Relaxed surfaces of BiTlTe2 (P63/mmc)

Miller indices refer to the conventional cell with roughly a = 4.5 Å, c = 16.3 Å. A slab's termination, or an adsorbate's site, needn't be the most stable one. Unless it was free, the lattice is the bulk crystal's, which may come from another functional.

A (0001) slab (4 Bi, 8 Te and 4 Tl atoms), relaxed in r2SCAN+rVV10:
16
Lattice="4.4773 0 0 0 7.7549 0 0 0 30.5486" pbc="T T F"
Tl 2.239 1.296 7.597
Te 2.239 6.414 9.418
Te 0 2.639 9.452
Bi 0 7.74 11.094
Bi 2.239 3.867 11.389
Te 2.239 1.272 13.033
Te 0 5.219 13.051
Tl 0 2.573 15.143
Tl 2.239 6.45 15.405
Te 2.239 1.342 17.497
Te 0 5.15 17.516
Bi 0 7.744 19.159
Bi 2.239 3.862 19.454
Te 0 2.537 21.13
Te 2.239 6.517 21.096
Tl 0 5.173 22.952

A (0001) slab (2 Bi, 4 Te and 2 Tl atoms), relaxed in r2SCAN+rVV10 with the first 3 atoms held:
8
Lattice="4.4773 0 0 -2.2386 3.8774 0 0 0 28.3195" pbc="T T F"
Tl 2.239 1.292 13.045
Te 0 2.585 15.274
Bi 0 0 17.067
Te 2.239 1.292 7.533
Bi 0 0 9.175
Te 0 2.585 11.188
Te 2.239 1.292 19.045
Tl 0 2.585 20.924

A (10-10) slab (6 Bi, 12 Te and 6 Tl atoms), relaxed in r2SCAN+rVV10 with the first 8 atoms held:
24
Lattice="4.4773 0 0 0 16.0886 0 0 0 27.3848" pbc="T T F"
Tl 2.239 4.022 12.4
Te 2.239 9.837 12.4
Te 2.239 14.296 12.4
Bi 0 0 13.692
Bi 0 8.044 13.692
Te 2.239 1.793 14.985
Te 2.239 6.251 14.985
Tl 2.239 12.066 14.985
Tl 2.239 12.066 7.429
Te 0 9.808 8.518
Te 0 14.325 8.518
Bi 2.239 8.194 9.971
Bi 2.239 15.939 9.971
Tl 0 12.066 10.931
Te 0 1.797 11.143
Te 0 6.248 11.143
Te 0 9.841 16.242
Te 0 14.292 16.242
Tl 0 4.022 16.454
Bi 2.239 0.15 17.414
Bi 2.239 7.894 17.414
Te 0 1.763 18.866
Te 0 6.281 18.866
Tl 2.239 4.022 19.956

A (10-11) slab (12 Bi, 24 Te and 12 Tl atoms), relaxed in r2SCAN+rVV10:
48
Lattice="8.9546 0 0 2.2386 16.5493 0 0 0 25.7685" pbc="T T F"
Tl 8.871 12.229 7.603
Tl 4.576 12.253 7.605
Bi 8.936 0.082 7.674
Te 6.712 9.878 8.308
Te 2.243 9.986 8.368
Te 2.297 1.329 8.862
Te 6.672 1.368 8.868
Te 2.238 14.177 9.269
Te 6.712 14.154 9.3
Bi 4.47 7.986 9.381
Bi 8.973 8.043 9.36
Te 2.236 5.846 9.941
Te 6.72 5.865 9.968
Tl 8.963 3.145 10.49
Tl 4.474 3.436 10.493
Bi 4.579 15.646 10.975
Bi 8.874 15.625 11.018
Tl 6.737 11.562 11.244
Tl 2.214 11.444 11.355
Te 4.476 9.003 12.149
Te 8.958 8.997 12.143
Te 8.944 0.5 12.641
Te 4.481 0.566 12.587
Bi 2.236 6.943 12.868
Bi 6.718 6.881 12.9
Te 8.965 13.324 13.128
Te 4.474 13.258 13.182
Te 4.479 4.821 13.62
Te 8.952 4.827 13.625
Tl 6.741 2.38 14.413
Tl 2.218 2.262 14.525
Bi 2.32 14.748 14.751
Bi 6.614 14.727 14.794
Tl 4.481 10.388 15.275
Tl 8.946 10.679 15.278
Te 2.235 7.959 15.801
Te 6.719 7.978 15.828
Bi 4.485 5.838 16.387
Bi 8.936 5.781 16.409
Te 4.481 16.22 16.468
Te 8.955 16.196 16.499
Te 2.282 12.456 16.9
Te 6.658 12.495 16.906
Te 6.712 3.838 17.4
Te 2.243 3.946 17.46
Bi 8.973 13.742 18.095
Tl 4.378 1.571 18.164
Tl 9.038 1.595 18.165

A (10-13) slab (16 Bi, 32 Te and 16 Tl atoms), relaxed in r2SCAN+rVV10 with the first 30 atoms held:
64
Lattice="8.9546 0 0 2.2386 19.8533 0 0 0 27.0287" pbc="T T F"
Te 4.477 14.614 11.416
Te 8.955 14.614 11.416
Tl 4.477 1.745 11.681
Tl 8.955 1.745 11.681
Te 2.239 4.309 11.94
Te 6.716 4.309 11.94
Bi 4.477 6.519 11.943
Bi 8.955 6.519 11.943
Te 2.239 8.729 11.946
Te 6.716 8.729 11.946
Tl 4.477 11.293 12.205
Tl 8.955 11.293 12.205
Te 2.239 18.277 12.47
Te 6.716 18.277 12.47
Bi 2.239 15.31 13.514
Bi 6.716 15.31 13.514
Te 2.239 12.342 14.559
Te 6.716 12.342 14.559
Tl 4.477 19.326 14.824
Tl 8.955 19.326 14.824
Te 4.477 2.037 15.082
Te 8.955 2.037 15.082
Bi 2.239 4.247 15.085
Bi 6.716 4.247 15.085
Te 4.477 6.457 15.089
Te 8.955 6.457 15.089
Tl 2.239 9.021 15.347
Tl 6.716 9.021 15.347
Te 4.477 16.005 15.612
Te 8.955 16.005 15.612
Bi 2.236 19.83 7.756
Te 2.239 16.975 8.244
Te 6.716 16.89 8.282
Tl 6.725 4.278 8.647
Tl 2.227 4.289 8.658
Te 8.946 6.616 8.849
Te 4.462 11.035 8.782
Te 8.971 11.029 8.782
Te 4.485 6.6 8.852
Bi 2.241 9.014 9.008
Bi 6.714 8.969 9.021
Tl 6.716 13.784 9.093
Tl 2.239 13.614 9.167
Te 2.271 0.735 9.367
Te 6.679 0.73 9.371
Bi 4.586 17.576 10.3
Bi 8.845 17.576 10.299
Bi 4.368 13.044 16.729
Bi 9.064 13.044 16.729
Te 4.445 10.031 17.662
Te 8.991 10.036 17.658
Tl 2.238 16.836 17.936
Tl 6.715 17.005 17.862
Bi 4.475 1.752 18.021
Bi 8.956 1.797 18.008
Te 2.231 4.166 18.176
Te 6.724 4.15 18.18
Te 4.492 19.584 18.247
Te 8.938 19.59 18.246
Tl 4.489 6.477 18.371
Tl 8.945 6.488 18.381
Te 2.239 13.73 18.747
Te 6.716 13.644 18.785
Bi 6.719 10.789 19.272
